Relaxed structures from a DFT study of interstitial H in amorphous In-Ga oxide (In:Ga = 1:2)

They can include metastable forms and reference structures, such as a clean host or a free molecule. Learned potentials proposed many of the starting structures, and made any amorphous part.

A periodic cell (Ga48HIn24O108, charge +1), relaxed in r2SCAN:
181
Lattice="12.9683 0 0 0 12.9683 0 0 0 12.9683" pbc="T T T"
O 8.229 2.033 0.086
O 10.985 10.173 0.128
O 6.526 12.534 0.056
O 6.89 4.778 0.258
In 8.635 5.999 0.264
O 10.324 7.195 0.511
In 10.655 3.281 0.572
O 3.523 11.206 0.577
Ga 4.412 2.5 0.736
Ga 4.788 12.509 0.661
In 3.837 5.866 0.762
Ga 1.261 11.675 0.792
O 9.298 12.082 0.849
O 12.177 4.939 0.856
Ga 7.999 0.389 0.958
O 5.346 8.914 0.968
Ga 0.916 4.189 1.123
O 1.065 9.865 1.058
Ga 12.617 1.137 1.193
O 12.425 12.252 1.17
Ga 7.274 9.162 1.318
O 1.678 0.368 1.41
Ga 7.379 3.435 1.363
Ga 11.747 6.638 1.533
O 6.01 2.194 1.661
O 9.105 4.218 1.68
O 7.688 7.295 1.727
Ga 11.024 11.148 1.728
O 10.877 1.649 1.814
O 3.067 7.532 1.889
O 0.478 2.674 2.085
O 3.267 2.521 2.174
O 2.102 5.125 2.152
O 4.923 5.259 2.418
Ga 4.414 8.561 2.539
O 8.778 9.451 2.521
O 6.536 10.77 2.466
O 4.515 12.936 2.482
O 0.103 7.324 2.561
Ga 2.793 0.84 2.747
O 7.919 0.523 2.835
Ga 0.465 9.293 2.797
O 11.656 9.727 2.927
O 10.478 6.376 3.019
Ga 8.934 7.71 3.134
Ga 1.819 6.802 3.152
O 7.16 4.067 3.328
In 8.335 11.381 3.339
Ga 5.138 11.409 3.449
O 10.394 11.898 3.369
O 1.199 10.979 3.545
In 6.011 1.284 3.638
In 3.532 4.111 3.578
In 10.245 1.048 3.673
In 9.235 4.676 3.722
Ga 6.15 5.912 3.671
O 4.005 10.022 3.693
O 5.507 7.735 3.784
Ga 0.245 2.653 3.935
O 1.668 8.483 4.037
H 7.15 3.415 4.086
O 12.414 1.028 4.157
O 7.961 6.408 4.269
O 2.397 0.454 4.497
O 9.868 2.932 4.509
O 4.343 2.372 4.644
O 12.366 4.136 4.566
O 2.472 5.694 4.634
Ga 11.256 6.694 4.707
Ga 2.304 10.05 4.795
O 5.774 12.463 4.794
O 9.957 8.059 4.918
In 10.885 10.101 4.868
In 0.53 12.427 4.902
O 1.794 3.11 4.991
O 5.111 5.123 5.055
O 7.034 2.287 5.203
O 8.856 10.641 5.22
O 12.926 6.56 5.294
O 9.527 0.471 5.612
Ga 0.859 4.871 5.577
In 5.261 8.653 5.615
O 10.16 5.542 5.747
Ga 2.891 1.692 5.831
In 5.463 3.337 6.145
Ga 8.746 6.87 6.103
O 3.319 9.198 6.107
O 12.431 9.184 6.067
Ga 3.626 5.931 6.22
In 10.93 3.554 6.251
O 1.484 11.122 6.251
O 11.812 11.737 6.262
Ga 8.242 1.538 6.383
O 7.409 8.228 6.385
Ga 7.84 10.014 6.547
Ga 0.497 7.714 6.649
O 6.028 10.349 6.621
Ga 10.85 0.238 6.86
In 5.402 12.306 6.901
O 11.858 1.777 6.962
O 1.892 6.376 6.987
O 4.804 7.135 6.974
O 4.392 1.195 7.1
O 3.745 4.276 7.14
O 0.094 4.115 7.199
O 7.698 5.767 7.195
O 1.678 1.153 7.268
O 9.122 2.865 7.284
Ga 12.951 10.53 7.368
O 7.304 0.31 7.467
Ga 2.928 9.745 7.792
O 3.596 11.478 7.923
Ga 0.372 2.336 8.035
O 9.62 7.721 7.989
O 6.129 3.214 8.074
O 12.496 6.882 8.127
In 6.549 7.23 8.148
O 1.221 9.002 8.063
O 8.726 10.532 8.076
In 7.993 4.167 8.44
Ga 2.281 12.711 8.394
O 9.973 0.014 8.481
In 1.161 5.343 8.677
O 11.764 9.733 8.747
Ga 8.203 12.223 8.739
Ga 4.597 4.52 8.771
Ga 10.769 6.531 8.777
Ga 9.971 9.371 8.79
O 0.743 11.716 8.878
O 10.022 4.883 8.957
In 5.076 1.538 9.145
O 3.97 8.99 9.168
O 6.161 11.738 9.17
O 1.342 3.344 9.425
O 5.853 5.733 9.363
Ga 12.966 8.337 9.496
O 12.498 1.466 9.604
O 3.12 5.441 9.613
O 6.738 8.772 9.6
Ga 5.401 10.093 9.58
O 3.249 0.47 9.841
Ga 10.856 0.683 9.963
O 4.532 3.251 10.117
O 1.173 7.017 10.264
O 11.462 7.182 10.424
In 3.337 7.353 10.434
O 7.673 3.837 10.495
Ga 10.286 3.945 10.515
O 6.526 1.099 10.608
O 9.758 2.095 10.551
O 12.15 4.169 10.635
O 9.541 9.276 10.618
Ga 0.046 11.442 10.607
O 8.324 12.138 10.635
O 11.309 12.125 10.902
Ga 0.133 2.561 10.988
O 0.144 9.587 11.03
In 2.828 3.805 11.101
Ga 7.811 8.56 11.12
Ga 6.502 12.231 11.126
Ga 7.939 2.174 11.198
In 6.222 5.282 11.36
O 7.817 6.789 11.436
O 5.272 10.688 11.355
Ga 2.577 0.528 11.572
In 12.815 5.842 11.663
O 1.753 2.131 11.799
O 1.355 12.091 11.844
O 4.595 6.565 11.913
O 2.891 8.793 11.95
In 11.044 8.465 12.036
In 9.557 11.15 11.971
O 9.886 4.593 12.137
O 1.54 4.843 12.434
Ga 1.143 8.875 12.49
O 12.179 2.106 12.575
O 7.824 9.674 12.577
O 4.067 0.945 12.669
O 4.194 3.995 12.746
Ga 4.277 9.782 12.673
O 12.887 7.543 12.85

A periodic cell (Ga48HIn24O108, charge +1), relaxed in HSE06:
181
Lattice="12.9683 0 0 0 12.9683 0 0 0 12.9683" pbc="T T T"
O 6.509 12.532 0.038
O 8.17 2.023 0.081
O 10.972 10.17 0.123
O 6.879 4.785 0.253
In 8.637 5.993 0.28
O 10.338 7.174 0.498
In 10.677 3.309 0.598
O 3.529 11.21 0.55
Ga 4.778 12.516 0.653
Ga 4.391 2.499 0.76
In 3.874 5.857 0.783
Ga 1.244 11.687 0.775
O 9.299 12.1 0.812
O 12.174 4.942 0.88
Ga 7.979 0.375 0.95
O 5.357 8.926 0.977
O 1.062 9.878 1.044
Ga 0.913 4.199 1.127
Ga 12.61 1.148 1.186
O 12.415 12.265 1.153
Ga 7.368 3.431 1.346
Ga 7.291 9.158 1.316
O 1.667 0.358 1.429
Ga 11.748 6.636 1.54
O 5.991 2.214 1.687
O 9.089 4.211 1.685
O 7.709 7.298 1.725
Ga 11.021 11.159 1.715
O 10.881 1.669 1.819
O 3.102 7.515 1.903
O 0.477 2.678 2.083
O 2.106 5.126 2.15
O 3.264 2.507 2.207
O 4.916 5.247 2.448
O 0.116 7.335 2.54
Ga 4.435 8.56 2.548
O 8.778 9.442 2.532
O 6.548 10.758 2.496
O 4.514 12.927 2.476
O 7.889 0.496 2.823
Ga 2.793 0.822 2.754
Ga 0.473 9.299 2.787
O 11.672 9.759 2.935
O 10.476 6.372 3.023
Ga 1.829 6.802 3.143
Ga 8.93 7.703 3.146
O 7.158 4.075 3.339
In 8.342 11.371 3.343
O 10.377 11.911 3.341
O 1.214 10.972 3.541
Ga 5.143 11.411 3.452
In 6.005 1.283 3.645
In 3.52 4.103 3.591
In 10.256 1.046 3.666
In 9.218 4.673 3.716
Ga 6.141 5.898 3.701
O 4.014 10.021 3.685
O 5.512 7.728 3.8
Ga 0.249 2.641 3.929
O 1.669 8.48 4.027
H 7.136 3.422 4.086
O 12.417 1.018 4.163
O 7.96 6.404 4.277
O 2.384 0.455 4.503
O 9.865 2.931 4.482
O 12.361 4.114 4.57
O 2.46 5.682 4.639
O 4.334 2.375 4.669
Ga 11.243 6.67 4.716
Ga 2.313 10.04 4.79
O 5.73 12.484 4.799
O 9.959 8.043 4.922
In 10.894 10.082 4.866
In 0.531 12.409 4.88
O 1.788 3.103 4.982
O 5.103 5.11 5.073
O 7.018 2.283 5.21
O 8.884 10.63 5.215
O 12.914 6.548 5.3
O 9.541 0.488 5.604
Ga 0.85 4.858 5.564
In 5.271 8.657 5.617
O 10.148 5.52 5.742
Ga 2.885 1.687 5.834
Ga 8.747 6.861 6.112
O 3.339 9.215 6.104
O 12.426 9.179 6.069
In 5.452 3.329 6.159
In 10.921 3.53 6.218
Ga 3.625 5.932 6.224
O 1.477 11.114 6.231
O 11.819 11.739 6.249
Ga 8.237 1.528 6.374
O 7.421 8.223 6.402
Ga 7.86 10.005 6.538
O 6.057 10.361 6.563
Ga 0.485 7.707 6.652
Ga 10.861 0.24 6.851
In 5.407 12.297 6.906
O 11.857 1.788 6.965
O 1.903 6.406 6.987
O 4.816 7.138 6.957
O 4.398 1.18 7.122
O 0.12 4.123 7.191
O 3.748 4.292 7.158
O 7.714 5.772 7.226
O 1.694 1.179 7.291
O 9.114 2.867 7.262
Ga 12.959 10.531 7.357
O 7.316 0.287 7.453
Ga 2.933 9.74 7.79
O 3.589 11.476 7.907
Ga 0.371 2.357 8.04
O 9.652 7.716 7.988
O 6.123 3.23 8.078
O 12.507 6.875 8.138
In 6.541 7.22 8.142
O 1.223 9.012 8.054
O 8.743 10.521 8.068
In 8.004 4.152 8.434
Ga 2.292 12.716 8.393
O 9.979 0.019 8.469
In 1.189 5.359 8.657
O 11.774 9.734 8.739
Ga 8.214 12.21 8.728
Ga 4.595 4.524 8.788
Ga 10.781 6.524 8.792
Ga 9.986 9.362 8.79
O 0.748 11.73 8.87
O 10.01 4.891 8.991
In 5.062 1.548 9.149
O 3.972 8.983 9.172
O 6.165 11.705 9.156
O 1.31 3.385 9.438
O 5.829 5.756 9.377
Ga 0.007 8.348 9.493
O 12.478 1.503 9.606
O 3.118 5.447 9.632
O 6.744 8.748 9.602
Ga 5.412 10.069 9.589
O 3.26 0.456 9.845
Ga 10.85 0.698 9.952
O 4.501 3.243 10.112
O 1.186 7.03 10.256
O 11.477 7.202 10.425
In 3.346 7.349 10.45
O 9.738 2.096 10.546
O 7.646 3.835 10.48
Ga 10.275 3.944 10.538
O 6.529 1.084 10.578
O 9.553 9.273 10.617
Ga 0.05 11.453 10.593
O 8.321 12.114 10.619
O 12.124 4.19 10.681
O 11.312 12.137 10.884
Ga 0.12 2.588 10.994
O 0.163 9.603 11.019
In 2.82 3.813 11.111
Ga 7.827 8.564 11.118
Ga 6.504 12.22 11.107
Ga 7.92 2.18 11.195
In 6.256 5.324 11.354
O 5.289 10.669 11.352
O 7.834 6.799 11.459
Ga 2.575 0.537 11.565
In 12.844 5.867 11.643
O 1.745 2.131 11.769
O 1.348 12.107 11.838
O 4.596 6.548 11.926
In 11.044 8.46 12.045
O 2.902 8.785 11.96
In 9.569 11.158 11.956
O 9.835 4.553 12.161
O 1.509 4.824 12.427
Ga 1.149 8.889 12.478
O 12.176 2.126 12.584
O 7.838 9.667 12.578
O 4.048 0.956 12.684
Ga 4.288 9.782 12.675
O 4.146 3.988 12.776
O 12.893 7.555 12.831

A periodic cell (Ga48HIn24O108, charge -1), relaxed in r2SCAN:
181
Lattice="12.9683 0 0 0 12.9683 0 0 0 12.9683" pbc="T T T"
O 6.659 12.592 0.012
O 8.421 2.102 0.094
O 10.965 10.176 0.133
O 6.925 4.809 0.164
In 8.719 5.967 0.179
O 10.382 7.201 0.469
Ga 4.406 2.415 0.628
In 10.577 3.212 0.554
In 3.748 5.826 0.722
O 3.715 11.185 0.663
O 9.413 12.195 0.733
O 12.17 4.91 0.847
O 5.428 8.895 0.949
Ga 1.255 11.65 0.943
Ga 8.073 0.444 0.957
Ga 5.109 12.335 1.025
Ga 0.894 4.168 1.131
O 1.068 9.834 1.071
Ga 12.623 1.14 1.221
Ga 7.308 8.94 1.196
Ga 7.346 3.532 1.345
O 12.431 12.261 1.267
O 6.08 2.146 1.389
O 1.728 0.347 1.474
Ga 11.713 6.58 1.56
O 9.102 4.265 1.669
O 7.767 7.162 1.665
Ga 10.947 11.207 1.702
O 10.911 1.672 1.871
O 3.036 7.538 1.868
O 3.32 2.548 2.124
O 0.501 2.647 2.114
O 2.04 5.126 2.181
O 6.314 11.275 2.312
O 4.84 5.229 2.369
Ga 4.402 8.592 2.479
O 0.068 7.316 2.57
O 8.447 9.374 2.637
O 4.625 0.128 2.756
O 7.962 0.606 2.847
Ga 2.881 0.88 2.776
Ga 0.412 9.271 2.8
O 11.611 9.751 2.925
O 10.429 6.306 3.012
O 6.994 3.88 3.23
Ga 1.807 6.815 3.155
Ga 8.862 7.615 3.174
O 10.21 11.853 3.311
O 1.193 10.967 3.448
In 6.154 1.758 3.455
O 3.93 10.073 3.533
In 8.134 11.279 3.485
In 3.476 4.103 3.575
Ga 6.075 5.831 3.623
In 10.125 0.993 3.651
In 8.98 4.565 3.74
O 5.452 7.68 3.705
Ga 5.157 11.436 3.774
Ga 0.185 2.587 3.951
O 1.607 8.468 4.101
O 12.316 0.991 4.213
O 7.865 6.333 4.262
O 2.304 0.51 4.491
O 9.763 2.886 4.507
O 4.29 2.387 4.637
O 12.291 4.068 4.596
O 2.425 5.686 4.653
Ga 11.207 6.568 4.689
Ga 2.355 10.059 4.721
In 0.512 12.384 4.825
O 9.923 7.99 4.888
In 10.879 10.056 4.881
O 6.471 10.569 4.897
O 1.744 3.095 4.965
O 5.07 5.071 5.032
H 4.707 12.307 5.185
O 12.884 6.494 5.309
O 9.001 10.695 5.349
O 6.839 1.897 5.38
Ga 0.829 4.806 5.523
In 5.408 8.752 5.5
O 9.596 0.486 5.662
O 10.099 5.504 5.778
Ga 2.873 1.672 5.853
O 3.499 9.389 6.038
In 5.443 3.278 6.149
O 12.404 9.165 6.069
O 1.467 11.077 6.146
In 10.818 3.521 6.221
Ga 3.655 5.971 6.191
Ga 8.78 6.951 6.184
O 11.87 11.76 6.273
Ga 8.226 1.427 6.433
O 7.431 8.328 6.385
Ga 7.704 10.177 6.517
Ga 0.522 7.72 6.585
Ga 10.962 0.283 6.848
O 4.86 7.205 6.828
O 11.867 1.884 7.029
O 2.008 6.578 7.01
In 5.276 12.255 7.033
O 3.73 4.328 7.146
O 4.371 1.225 7.153
O 0.259 4.168 7.216
O 7.703 5.859 7.238
O 1.667 1.182 7.31
O 9.042 2.832 7.285
Ga 0.019 10.533 7.35
O 7.368 0.085 7.446
O 5.985 10.313 7.441
Ga 2.985 9.724 7.753
O 9.713 7.698 7.926
O 1.25 9.062 8.026
O 3.444 11.507 7.965
Ga 0.426 2.413 8.068
O 6.136 3.25 8.069
O 12.572 6.896 8.109
In 6.485 7.33 8.118
O 8.772 10.518 8.06
In 7.99 4.216 8.418
O 10.107 0.049 8.49
Ga 2.212 12.763 8.508
In 1.309 5.405 8.627
Ga 10.857 6.514 8.742
Ga 10.007 9.356 8.736
O 11.798 9.717 8.73
Ga 8.419 12.219 8.709
Ga 4.642 4.482 8.757
O 10.114 4.855 8.883
O 0.681 11.75 8.909
O 4.018 8.997 9.14
In 5.07 1.412 9.253
O 5.835 5.783 9.329
O 5.728 12.161 9.342
Ga 5.482 10.212 9.388
O 1.386 3.386 9.476
Ga 0.055 8.352 9.46
O 12.584 1.486 9.639
O 3.187 5.45 9.645
O 6.782 8.807 9.59
O 3.134 0.521 9.955
Ga 10.949 0.72 9.997
O 4.538 3.202 10.084
O 1.241 7.056 10.247
O 11.511 7.161 10.406
In 3.408 7.403 10.417
O 9.824 2.124 10.524
O 7.745 3.931 10.47
Ga 10.367 3.958 10.468
O 8.253 12.011 10.539
O 9.611 9.266 10.579
O 6.637 1.232 10.69
O 12.214 4.162 10.675
Ga 0.072 11.449 10.663
O 11.325 12.142 10.931
Ga 0.203 2.556 11.046
O 0.164 9.586 11.036
In 2.856 3.783 11.089
Ga 7.861 8.583 11.056
Ga 6.468 12.331 11.127
Ga 8.018 2.29 11.233
In 6.239 5.357 11.315
O 5.449 10.598 11.29
O 7.861 6.814 11.396
In 12.887 5.86 11.647
Ga 2.624 0.467 11.754
O 1.805 2.121 11.904
O 4.598 6.582 11.931
O 2.959 8.854 11.939
In 9.546 11.144 11.928
In 11.131 8.485 12.015
O 1.353 12.051 11.954
O 9.933 4.569 12.097
O 1.597 4.86 12.472
Ga 1.218 8.887 12.483
O 12.185 2.077 12.591
O 7.936 9.61 12.576
Ga 4.394 9.84 12.612
O 4.215 3.968 12.709
O 4.146 0.759 12.799
O 12.964 7.549 12.832

A periodic cell (Ga48HIn24O108, charge -1), relaxed in HSE06:
181
Lattice="12.9683 0 0 0 12.9683 0 0 0 12.9683" pbc="T T T"
O 6.646 12.6 0.003
O 8.375 2.108 0.091
O 10.948 10.172 0.131
O 6.914 4.811 0.152
In 8.724 5.955 0.183
O 10.401 7.178 0.448
In 10.594 3.239 0.577
Ga 4.373 2.414 0.653
In 3.781 5.818 0.74
O 3.753 11.182 0.651
O 9.411 12.212 0.693
Ga 8.065 0.443 0.949
O 12.155 4.903 0.886
Ga 1.214 11.665 0.93
O 5.452 8.903 0.962
Ga 5.109 12.352 1.031
Ga 0.883 4.176 1.135
O 1.061 9.85 1.058
Ga 12.604 1.155 1.22
Ga 7.332 8.917 1.181
Ga 7.334 3.516 1.318
O 12.407 12.278 1.258
O 6.047 2.151 1.398
O 1.712 0.335 1.5
Ga 11.705 6.572 1.573
O 9.087 4.265 1.663
O 7.791 7.154 1.652
Ga 10.93 11.219 1.69
O 10.901 1.687 1.873
O 3.066 7.524 1.875
O 0.488 2.651 2.113
O 3.304 2.534 2.158
O 2.044 5.13 2.17
O 6.337 11.313 2.337
O 4.828 5.214 2.396
O 0.076 7.329 2.542
Ga 4.419 8.592 2.483
O 8.434 9.349 2.647
O 4.622 0.125 2.766
O 7.96 0.634 2.829
Ga 2.878 0.86 2.791
Ga 0.415 9.277 2.791
O 11.621 9.787 2.945
O 10.425 6.308 3.021
Ga 1.812 6.815 3.14
O 6.985 3.857 3.21
Ga 8.845 7.593 3.189
O 10.165 11.861 3.278
O 1.201 10.958 3.448
In 6.165 1.766 3.455
O 3.945 10.071 3.536
In 8.134 11.248 3.487
In 10.104 0.988 3.634
In 3.459 4.091 3.586
Ga 6.057 5.82 3.645
In 8.945 4.55 3.72
O 5.452 7.672 3.715
Ga 5.169 11.434 3.782
Ga 0.174 2.572 3.947
O 1.611 8.467 4.082
O 12.311 0.974 4.209
O 7.852 6.304 4.248
O 2.299 0.499 4.505
O 9.75 2.888 4.475
O 12.278 4.046 4.611
O 4.276 2.387 4.664
O 2.412 5.674 4.652
Ga 11.19 6.535 4.704
Ga 2.361 10.049 4.716
In 0.51 12.368 4.806
O 1.732 3.083 4.945
O 9.915 7.964 4.901
In 10.878 10.025 4.89
O 6.477 10.544 4.904
O 5.059 5.054 5.045
H 4.744 12.315 5.2
O 12.873 6.484 5.306
O 9.012 10.681 5.341
O 6.828 1.903 5.384
Ga 0.822 4.791 5.508
In 5.415 8.749 5.497
O 9.606 0.508 5.657
O 10.09 5.486 5.795
Ga 2.863 1.667 5.856
O 3.514 9.398 6.035
O 12.402 9.159 6.07
O 1.46 11.068 6.128
In 5.425 3.266 6.165
In 10.786 3.492 6.185
Ga 3.653 5.97 6.19
Ga 8.806 6.958 6.233
O 11.878 11.766 6.264
Ga 8.214 1.414 6.43
O 7.439 8.321 6.396
Ga 7.712 10.166 6.516
Ga 0.512 7.709 6.585
Ga 10.978 0.294 6.833
O 4.872 7.204 6.806
O 11.868 1.906 7.025
O 2.023 6.613 7.005
In 5.278 12.251 7.059
O 4.381 1.215 7.179
O 0.326 4.176 7.213
O 3.727 4.348 7.166
O 1.682 1.206 7.331
O 9.028 2.83 7.266
O 7.726 5.878 7.285
Ga 0.028 10.535 7.338
O 7.379 0.068 7.445
O 6.004 10.323 7.451
Ga 2.993 9.717 7.75
O 9.752 7.695 7.927
O 3.434 11.505 7.949
O 1.254 9.073 8.02
O 8.801 10.513 8.045
Ga 0.431 2.437 8.073
O 6.133 3.295 8.065
O 12.59 6.889 8.116
In 6.472 7.327 8.113
In 8.003 4.208 8.412
O 10.121 0.059 8.477
Ga 2.215 12.763 8.505
In 1.353 5.417 8.605
Ga 10.028 9.353 8.736
O 11.813 9.719 8.721
Ga 8.448 12.21 8.694
Ga 4.649 4.484 8.772
Ga 10.88 6.507 8.754
O 10.112 4.864 8.911
O 0.68 11.765 8.903
O 4.026 8.991 9.14
In 5.045 1.397 9.276
O 5.798 5.82 9.348
Ga 5.495 10.2 9.389
O 5.702 12.156 9.351
O 1.357 3.421 9.497
Ga 0.072 8.365 9.454
O 12.566 1.524 9.639
O 6.796 8.794 9.582
O 3.187 5.452 9.667
O 3.13 0.501 9.961
Ga 10.946 0.736 9.989
O 4.508 3.186 10.073
O 1.263 7.072 10.232
O 11.533 7.184 10.402
In 3.425 7.401 10.428
O 9.808 2.128 10.518
O 7.721 3.936 10.452
Ga 10.364 3.957 10.484
O 8.256 11.989 10.518
O 9.628 9.265 10.576
O 6.646 1.222 10.666
O 12.193 4.186 10.718
Ga 0.073 11.458 10.651
O 11.327 12.152 10.912
Ga 7.879 8.591 11.045
O 0.181 9.602 11.026
Ga 0.192 2.584 11.053
In 2.847 3.784 11.093
Ga 6.479 12.323 11.116
Ga 8.004 2.304 11.229
In 6.269 5.404 11.308
O 5.481 10.575 11.284
O 7.876 6.829 11.415
In 12.925 5.889 11.615
Ga 2.615 0.471 11.754
O 1.794 2.117 11.883
O 4.599 6.571 11.945
O 2.979 8.854 11.944
In 9.557 11.15 11.911
In 11.144 8.484 12.024
O 1.34 12.061 11.956
O 9.887 4.532 12.109
O 1.556 4.832 12.461
Ga 1.233 8.906 12.47
O 12.177 2.094 12.597
O 7.954 9.602 12.57
Ga 4.423 9.838 12.611
O 4.162 3.959 12.733
O 4.12 0.766 12.815
O 0.015 7.562 12.803

A periodic cell (Ga48HIn24O108, charge +1), relaxed in r2SCAN:
181
Lattice="12.9683 0 0 0 12.9683 0 0 0 12.9683" pbc="T T T"
O 11.025 10.192 0.127
O 6.525 12.54 0.066
O 6.868 4.817 0.186
In 8.649 5.958 0.241
In 10.272 3.036 0.517
O 10.31 7.196 0.524
O 3.517 11.191 0.606
Ga 4.415 2.47 0.731
In 3.823 5.838 0.72
Ga 4.787 12.486 0.671
O 12.201 4.976 0.811
Ga 1.267 11.708 0.8
O 9.263 12.007 0.948
Ga 8.002 0.4 0.971
O 5.341 8.922 0.961
Ga 0.903 4.212 1.109
O 1.068 9.896 1.072
Ga 12.596 1.194 1.197
O 12.431 12.303 1.167
Ga 7.264 9.123 1.321
O 1.717 0.371 1.448
Ga 11.753 6.628 1.532
O 6.06 2.276 1.645
Ga 6.893 3.939 1.747
O 8.899 4.215 1.706
O 7.673 7.25 1.739
Ga 11.057 11.17 1.737
O 10.891 1.675 1.913
O 3.121 7.496 1.901
O 0.523 2.679 2.077
O 2.145 5.114 2.133
O 3.352 2.512 2.238
O 5.063 5.161 2.293
Ga 4.388 8.637 2.532
O 8.802 9.428 2.472
O 6.549 10.746 2.504
O 4.579 12.961 2.481
O 0.103 7.327 2.575
O 7.924 0.53 2.849
Ga 2.845 0.826 2.768
Ga 0.478 9.317 2.808
O 11.667 9.733 2.914
O 10.478 6.356 3.016
Ga 1.823 6.806 3.135
Ga 8.978 7.718 3.111
In 8.386 11.367 3.271
O 10.442 11.906 3.404
Ga 5.192 11.457 3.495
In 6.071 1.374 3.638
In 3.559 4.142 3.593
O 7.043 4.223 3.598
Ga 6.197 6.029 3.623
O 1.186 11.009 3.605
In 9.151 4.7 3.718
O 5.533 7.816 3.731
O 4.014 10.088 3.708
In 10.273 1.027 3.752
Ga 0.304 2.643 3.925
O 1.719 8.507 3.989
O 12.455 1.036 4.206
O 7.998 6.535 4.284
O 2.513 0.503 4.54
O 9.697 2.914 4.548
O 12.347 4.07 4.586
O 2.425 5.708 4.626
O 4.541 2.505 4.746
Ga 11.258 6.673 4.7
Ga 2.318 10.063 4.809
O 5.787 12.563 4.817
H 8.118 2.621 4.851
O 10.024 8.073 4.938
In 10.936 10.11 4.872
O 1.862 3.127 4.966
O 5.022 5.366 4.967
In 0.631 12.493 4.989
O 8.889 10.63 5.179
O 7.291 2.218 5.278
O 12.919 6.534 5.309
Ga 0.849 4.85 5.571
In 5.265 8.633 5.605
O 9.566 0.456 5.698
O 10.15 5.514 5.729
Ga 3.031 1.764 5.869
In 5.795 3.723 5.965
Ga 8.757 6.867 6.09
O 3.315 9.164 6.107
O 12.507 9.199 6.052
Ga 3.583 5.992 6.226
In 10.916 3.53 6.251
O 1.557 11.139 6.301
O 11.874 11.726 6.284
O 7.426 8.219 6.411
Ga 7.869 10.006 6.498
O 6.061 10.352 6.514
Ga 8.321 1.414 6.66
Ga 0.487 7.699 6.662
Ga 10.914 0.195 6.91
In 5.385 12.252 6.905
O 11.858 1.772 6.997
O 3.844 4.296 7.029
O 1.884 6.388 7.012
O 4.799 7.161 7.011
O 7.621 5.676 7.054
O 4.317 1.055 7.165
O 1.68 1.15 7.231
O 0.108 4.104 7.197
O 9.154 2.864 7.369
Ga 0.029 10.522 7.392
O 7.271 0.246 7.579
Ga 2.937 9.703 7.805
O 6.174 3.16 7.911
Ga 0.399 2.32 8.044
O 9.582 7.675 8.002
O 3.635 11.411 7.993
O 12.48 6.873 8.132
In 6.571 7.211 8.13
O 1.226 8.987 8.089
O 8.737 10.488 8.055
Ga 2.331 12.711 8.36
In 7.963 4.189 8.47
O 9.955 12.952 8.492
Ga 4.59 4.508 8.692
In 1.137 5.332 8.696
O 11.76 9.699 8.73
Ga 10.767 6.526 8.802
Ga 9.972 9.335 8.79
Ga 8.192 12.119 8.803
O 0.763 11.722 8.877
O 9.979 4.907 8.982
In 5.107 1.545 9.082
O 3.96 8.945 9.194
O 6.202 11.639 9.193
O 5.949 5.631 9.277
O 1.375 3.33 9.41
Ga 12.962 8.324 9.514
O 12.523 1.445 9.619
O 3.143 5.435 9.562
O 6.727 8.723 9.615
Ga 5.385 10.041 9.617
O 3.254 0.487 9.833
Ga 10.87 0.671 9.959
O 4.556 3.257 10.047
O 1.155 6.982 10.269
O 9.78 2.108 10.449
O 11.459 7.179 10.442
In 3.292 7.333 10.44
O 7.64 3.775 10.495
Ga 10.315 3.934 10.503
O 6.51 1.06 10.571
O 12.177 4.176 10.587
O 9.541 9.272 10.618
Ga 0.058 11.454 10.605
O 8.324 12.118 10.684
O 11.309 12.116 10.905
Ga 0.096 2.546 11.025
O 0.155 9.596 11.021
Ga 7.961 2.099 11.141
In 2.835 3.777 11.061
Ga 7.824 8.524 11.119
Ga 6.485 12.211 11.137
In 6.212 5.257 11.303
O 7.848 6.748 11.394
O 5.25 10.679 11.374
Ga 2.576 0.536 11.552
In 12.792 5.819 11.715
O 1.727 2.129 11.816
O 4.587 6.535 11.87
O 1.361 12.098 11.852
O 2.874 8.771 11.975
In 9.546 11.139 12.022
O 9.903 4.553 12.14
In 11.036 8.466 12.051
O 1.578 4.852 12.418
Ga 1.126 8.902 12.503
O 12.08 2.106 12.579
O 7.828 9.634 12.581
O 4.063 0.925 12.674
O 4.186 3.951 12.719
Ga 4.255 9.775 12.678
O 8.483 1.817 12.884
O 12.879 7.569 12.854
